Relaxed surfaces of Hf3Si (P42/n)

Miller indices refer to the conventional cell with roughly a = 10.9 Å, c = 5.4 Å. A slab's termination, or an adsorbate's site, needn't be the most stable one. Unless it was free, the lattice is the bulk crystal's, which may come from another functional.

A (301) slab (96 Hf and 32 Si atoms), relaxed in r2SCAN:
128
Lattice="10.8468 0 0 0 19.4525 0 0 0 27.5281" pbc="T T F"
Si 5.873 14.857 7.584
Hf 10.098 2.737 8.316
Hf 4.721 12.511 8.285
Hf 8.381 14.128 8.281
Si 2.38 11.063 8.375
Hf 9.641 17.373 8.509
Si 0.397 7.083 8.737
Hf 9.407 9.073 8.747
Hf 7.847 0.598 8.79
Hf 8.881 5.7 8.762
Hf 3.955 18.745 8.83
Si 3.113 4.083 8.867
Hf 6.643 17.074 8.931
Hf 3.668 15.497 8.965
Hf 10.602 11.86 9.072
Hf 4.936 2.072 9.24
Hf 5.622 5.159 9.332
Si 7.588 3.22 9.368
Hf 0.302 14.953 9.4
Si 10.382 0.327 9.664
Hf 4.321 9.72 9.677
Hf 7.307 11.433 9.817
Hf 2.89 6.681 9.876
Hf 1.751 1.892 10.014
Hf 7.071 7.801 10.014
Hf 0.641 4.661 10.097
Hf 1.217 9.394 10.153
Hf 1.555 17.893 10.266
Hf 2.409 12.894 10.362
Hf 6.215 14.246 10.356
Si 8.582 15.766 10.357
Si 5.932 19.279 10.541
Si 4.937 11.975 11.045
Hf 10.052 7.206 11.175
Hf 8.452 18.433 11.208
Hf 9.607 2.437 11.257
Si 2.24 15.516 11.339
Hf 4.667 17.002 11.291
Hf 9.338 13.379 11.403
Hf 3.917 3.825 11.528
Hf 7.785 5.114 11.561
Hf 9.032 10.025 11.674
Hf 3.593 0.494 11.77
Hf 6.635 2.117 11.803
Si 0.51 11.484 11.774
Si 3.174 8.586 11.916
Hf 5.042 6.621 12.06
Hf 10.481 16.289 12.185
Hf 0.37 0.027 12.417
Hf 5.775 9.646 12.363
Si 7.661 7.704 12.595
Si 10.341 4.821 12.658
Hf 4.236 14.186 12.695
Hf 1.793 6.328 12.847
Hf 7.259 15.838 12.816
Hf 3.032 11.171 12.853
Hf 6.971 12.356 12.934
Hf 1.513 2.895 13.056
Si 8.573 0.77 13.249
Hf 1.201 13.834 13.232
Hf 0.786 9.111 13.348
Hf 6.175 18.756 13.325
Hf 2.381 17.337 13.391
Si 5.929 4.306 13.45
Hf 8.466 3.423 14.138
Si 4.918 16.454 14.078
Hf 4.672 2.004 14.203
Hf 10.061 11.649 14.18
Si 2.274 0.538 14.279
Hf 9.646 6.926 14.296
Hf 9.334 17.865 14.472
Hf 3.876 8.404 14.594
Hf 3.588 4.922 14.712
Hf 7.815 9.59 14.675
Hf 9.054 14.432 14.681
Hf 6.611 6.574 14.833
Si 3.185 13.056 14.933
Si 0.505 15.939 14.87
Hf 10.477 1.281 15.111
Hf 5.072 11.114 15.165
Hf 0.366 4.471 15.343
Hf 5.805 14.139 15.468
Si 7.673 12.175 15.612
Hf 4.212 18.644 15.726
Hf 7.254 0.813 15.758
Si 10.337 9.276 15.754
Hf 1.815 10.736 15.854
Hf 3.061 15.646 15.967
Hf 6.929 16.936 16
Hf 1.509 7.381 16.125
Hf 6.179 3.758 16.237
Si 8.607 5.245 16.189
Hf 2.395 2.327 16.32
Hf 1.24 18.323 16.271
Hf 0.795 13.555 16.353
Si 5.91 8.785 16.483
Si 4.915 1.481 16.987
Si 2.265 4.994 17.172
Hf 4.632 6.514 17.172
Hf 8.438 7.866 17.166
Hf 9.292 2.867 17.262
Hf 9.63 11.366 17.375
Hf 10.206 16.099 17.431
Hf 3.776 12.959 17.514
Hf 9.096 18.868 17.514
Hf 3.54 9.328 17.711
Hf 7.957 14.08 17.652
Si 0.465 0.981 17.864
Hf 6.526 11.04 17.851
Hf 10.545 5.808 18.128
Hf 5.225 15.601 18.196
Si 3.259 17.54 18.161
Hf 5.91 18.688 18.288
Hf 0.245 8.9 18.456
Hf 4.204 3.686 18.598
Hf 7.179 5.263 18.563
Hf 3 0.709 18.738
Hf 6.891 2.015 18.698
Si 7.734 16.677 18.661
Hf 1.44 11.687 18.781
Si 10.449 13.677 18.791
Hf 1.966 15.06 18.766
Hf 1.206 3.387 19.019
Hf 2.466 6.632 19.247
Hf 6.126 8.25 19.244
Si 8.467 9.697 19.153
Hf 0.749 18.023 19.213
Si 4.973 5.904 19.944

A (221) slab (96 Hf and 32 Si atoms), relaxed in r2SCAN with the first 50 atoms held:
128
Lattice="15.282 0 0 7.5832 13.2678 0 0 0 27.6231" pbc="T T F"
Hf 1.019 1.569 11.717
Si 13.878 5.864 11.718
Hf 9.357 9.63 11.779
Hf 19.573 12.27 11.815
Hf 12.244 8.082 11.888
Hf 15.196 10.298 11.887
Si 9.753 12.339 11.945
Hf 7.258 6.95 11.982
Hf 3.556 3.544 12.058
Hf 9.211 4.432 12.267
Hf 5.989 9.605 12.31
Hf 19.172 6.925 12.513
Si 5.591 1.804 12.712
Hf 16.516 5.471 12.732
Si 13.931 0.656 12.753
Si 16.748 8.279 12.939
Hf 14.164 3.464 12.96
Si 9.807 7.13 12.979
Hf 11.507 2.01 13.178
Hf 6.186 4.502 13.424
Hf 16.992 12.598 13.381
Hf 11.841 5.39 13.633
Hf 8.139 1.985 13.71
Si 13.227 9.864 13.747
Hf 3.153 0.852 13.803
Hf 7.785 11.904 13.804
Hf 18.69 9.933 13.877
Hf 13.624 12.573 13.913
Si 16.802 3.07 13.973
Hf 14.379 7.366 13.974
Hf 10.828 11.038 14.246
Hf 8.361 8.964 14.569
Si 10.086 3.664 14.842
Hf 20.093 12.636 14.841
Hf 5.565 7.43 14.902
Hf 15.781 10.07 14.938
Hf 8.453 5.882 15.011
Hf 11.404 8.098 15.01
Hf 3.467 4.75 15.105
Si 5.962 10.139 15.068
Hf 15.047 1.344 15.181
Hf 5.42 2.232 15.391
Hf 17.479 7.404 15.434
Hf 15.381 4.725 15.636
Si 9.382 12.872 15.836
Hf 12.724 3.271 15.855
Si 17.723 11.723 15.876
Hf 10.372 1.264 16.083
Si 6.015 4.93 16.102
Si 12.957 6.079 16.062
Si 13.214 0.919 7.496
Hf 7.87 3.072 7.713
Hf 10.603 5.203 7.678
Si 9.156 7.455 7.778
Hf 13.299 3.644 7.931
Hf 21.999 11.859 7.89
Hf 10.806 2.191 7.973
Hf 8.466 0.113 8.39
Hf 15.76 1.183 8.683
Hf 4.829 3.703 8.706
Si 17.605 8.089 8.713
Si 6.037 1.29 8.768
Hf 15.973 10.299 8.844
Hf 13.165 11.873 8.781
Hf 7.342 5.722 8.948
Hf 18.981 12.521 8.865
Hf 13.014 6.585 9.127
Hf 10.96 9.152 9.124
Hf 9.739 11.78 9.305
Hf 7.771 9.085 9.436
Si 2.391 2.922 9.611
Hf 5.024 7.762 9.623
Si 9.372 3.959 9.666
Si 13.62 9.299 9.779
Si 20.603 10.477 9.763
Hf 17.97 5.705 9.882
Hf 15.174 4.097 10.139
Hf 13.236 1.541 10.277
Hf 10.018 6.696 10.319
Hf 3.989 0.865 10.548
Hf 11.923 4.194 10.587
Hf 15.629 7.573 10.579
Si 17.001 12.055 10.641
Hf 6.92 3.067 10.71
Hf 7.235 12.168 10.74
Hf 9.813 1.463 10.823
Si 5.292 5.298 10.829
Hf 18.205 9.595 10.871
Hf 14.611 13.22 11.125
Hf 12.154 11.182 11.429
Hf 15.319 13.036 16.324
Hf 2.402 2.309 16.528
Hf 13.17 10.39 16.494
Hf 8.025 3.168 16.734
Si 9.414 7.631 16.816
Hf 11.926 13.027 16.767
Hf 6.98 11.912 16.909
Hf 19.291 9.705 16.951
Hf 9.785 10.314 17.028
Si 13.033 0.873 17.059
Hf 10.598 5.14 17.089
Hf 14.901 7.697 17.17
Hf 6.99 8.817 17.516
Hf 4.528 6.702 17.698
Hf 17.199 5.206 17.91
Si 6.267 1.423 17.98
Hf 15.026 2.584 18.032
Hf 16.293 10.437 17.962
Hf 4.688 3.659 18.053
Hf 7.702 5.857 18.111
Hf 11.96 7.758 18.19
Si 17.475 7.959 18.163
Hf 18.881 12.473 18.227
Hf 1.559 0.144 18.537
Hf 13.421 5.07 18.461
Hf 11.639 2.569 18.688
Hf 8.839 1.046 18.846
Si 13.881 9.496 19.021
Si 20.85 10.727 18.958
Hf 14.03 12.186 18.99
Si 9.184 3.765 19.142
Si 2.286 2.767 19.225
Hf 11.47 11.052 19.221
Hf 9.346 8.218 19.394
Hf 13.925 0.085 19.547
Hf 8.195 10.907 19.547
Hf 4.206 0.904 19.637
Hf 10.9 5.525 20.006

A (101) slab (72 Hf and 24 Si atoms), relaxed in r2SCAN:
96
Lattice="10.8468 0 0 0 12.1089 0 0 0 29.3759" pbc="T T F"
Si 7.709 7.951 7.567
Hf 8.833 10.337 8.122
Si 4.841 0.199 8.3
Hf 2.441 1.452 8.27
Hf 3.355 4.496 8.261
Hf 5.694 9.627 8.315
Hf 0.394 3.693 8.454
Si 0.485 11.585 8.591
Hf 6.012 2.613 8.711
Hf 9.541 6.395 8.785
Hf 0.811 8.647 8.87
Hf 6.52 5.916 8.968
Si 8.485 3.931 9.279
Hf 9.364 1.255 9.544
Hf 2.95 10.748 9.541
Hf 3.786 7.55 9.743
Hf 6.927 11.746 10.094
Si 2.213 3.222 10.338
Hf 7.781 8.517 10.325
Hf 1.48 5.829 10.397
Hf 4.204 1.349 10.834
Hf 10.102 10.511 10.814
Hf 4.66 4.493 10.856
Si 10.323 7.702 11.046
Hf 1.186 0.816 11.098
Hf 10.398 3.466 11.312
Hf 5.044 9.568 11.43
Hf 7.173 2.67 11.465
Si 5.876 6.87 11.481
Hf 8.397 5.784 11.585
Hf 1.776 8.899 11.792
Si 7.669 10.329 12.345
Si 3.156 11.343 12.256
Hf 9.038 0.652 12.66
Hf 2.397 3.772 12.973
Hf 3.59 6.841 12.968
Si 4.927 2.687 13.094
Hf 5.761 12.079 13.13
Hf 0.35 6.079 13.198
Si 0.488 1.877 13.518
Hf 9.63 8.762 13.46
Hf 6.172 5.031 13.597
Hf 0.773 11.12 13.704
Hf 6.617 8.196 13.76
Hf 9.32 3.704 14.152
Hf 3.023 1.068 14.274
Si 8.591 6.336 14.282
Hf 3.875 9.901 14.474
Hf 6.972 2.062 14.902
Si 2.256 5.627 15.094
Hf 7.823 10.895 15.102
Hf 1.527 8.259 15.224
Hf 4.229 3.767 15.615
Hf 10.074 0.843 15.672
Hf 4.675 6.932 15.779
Hf 1.216 3.201 15.916
Si 10.359 10.086 15.857
Hf 10.496 5.884 16.178
Hf 5.086 11.993 16.246
Si 5.919 9.276 16.282
Hf 7.257 5.122 16.408
Hf 8.45 8.191 16.403
Hf 1.809 11.311 16.715
Si 3.177 1.634 17.031
Si 7.691 0.62 17.12
Hf 9.071 3.064 17.583
Hf 2.45 6.179 17.79
Hf 5.802 2.395 17.946
Si 4.971 5.093 17.895
Hf 3.673 9.293 17.911
Hf 0.449 8.497 18.064
Si 0.524 4.261 18.33
Hf 9.661 11.147 18.278
Hf 6.186 7.47 18.52
Hf 6.642 10.614 18.542
Hf 0.745 1.452 18.561
Hf 9.367 6.134 18.979
Si 8.634 8.741 19.038
Hf 3.066 3.446 19.051
Hf 3.92 0.217 19.281
Hf 7.061 4.413 19.633
Hf 7.897 1.215 19.835
Hf 1.483 10.708 19.832
Si 2.362 8.032 20.096
Hf 4.327 6.047 20.408
Hf 10.035 3.316 20.506
Hf 1.305 5.568 20.591
Hf 4.835 9.351 20.665
Si 10.362 0.378 20.785
Hf 10.453 8.27 20.922
Hf 5.152 2.336 21.061
Hf 7.491 7.467 21.115
Hf 8.406 10.511 21.106
Si 6.006 11.764 21.076
Hf 2.014 1.626 21.254
Si 3.138 4.012 21.808
